Relaxed structures: F-43m CdTe(110) on R-3c Al2O3(01-12)

3 cells of CdTe(110) on 4 of Al2O3(01-12), with [1-10] along [2-1-10]; the film is strained by +4.5% and +2.9% in the plane and −3.2% along its normal. The learned potential PET-MAD placed the film on the substrate, for up to three pairs of terminations. DFT then relaxed up to 6 Å on each side of the interface, with the rest of the substrate held and the rest of the film rigid, and the same atoms of each slab alone.

The strained slab of F-43m CdTe(110) alone (30 Cd and 30 Te atoms), relaxed in r2SCAN+rVV10:
60
Lattice="4.7491 0 0 0 20.4581 0 0 0 33.6" pbc="T T F"
Te 1.14 4.132 6.629
Te 1.139 10.952 6.63
Te 1.139 17.771 6.628
Cd 3.515 5.4 7.393
Cd 3.514 12.218 7.392
Cd 3.514 19.038 7.391
Cd 1.14 2.5 8.925
Cd 1.139 9.319 8.925
Cd 1.141 16.139 8.924
Te 3.513 0.87 9.005
Te 3.512 7.689 9.006
Te 3.513 14.509 9.005
Te 1.136 4.247 11.22
Cd 3.51 5.883 11.221
Te 1.136 11.067 11.22
Cd 3.51 12.702 11.221
Te 1.136 17.886 11.22
Cd 3.51 19.521 11.221
Te 3.511 0.838 13.455
Cd 1.136 2.473 13.455
Te 3.511 7.657 13.455
Cd 1.136 9.292 13.455
Te 3.511 14.476 13.455
Cd 1.136 16.112 13.455
Te 1.136 4.247 15.689
Cd 3.51 5.883 15.69
Te 1.136 11.067 15.689
Cd 3.51 12.702 15.69
Te 1.136 17.886 15.689
Cd 3.51 19.521 15.69
Te 3.511 0.838 17.924
Cd 1.136 2.473 17.924
Te 3.511 7.657 17.924
Cd 1.136 9.292 17.924
Te 3.511 14.476 17.924
Cd 1.136 16.112 17.924
Te 1.136 4.247 20.158
Cd 3.51 5.883 20.158
Te 1.136 11.067 20.158
Cd 3.51 12.702 20.158
Te 1.136 17.886 20.158
Cd 3.51 19.521 20.158
Te 3.511 0.838 22.392
Cd 1.136 2.473 22.393
Te 3.511 7.657 22.392
Cd 1.136 9.292 22.393
Te 3.511 14.476 22.392
Cd 1.136 16.112 22.393
Te 1.137 4.282 24.598
Te 1.137 11.101 24.598
Te 1.137 17.921 24.598
Cd 3.514 5.907 24.683
Cd 3.514 12.726 24.683
Cd 3.514 19.546 24.683
Cd 1.14 1.998 26.211
Cd 1.14 8.817 26.211
Cd 1.14 15.636 26.211
Te 3.515 0.727 26.972
Te 3.515 7.547 26.972
Te 3.515 14.366 26.972
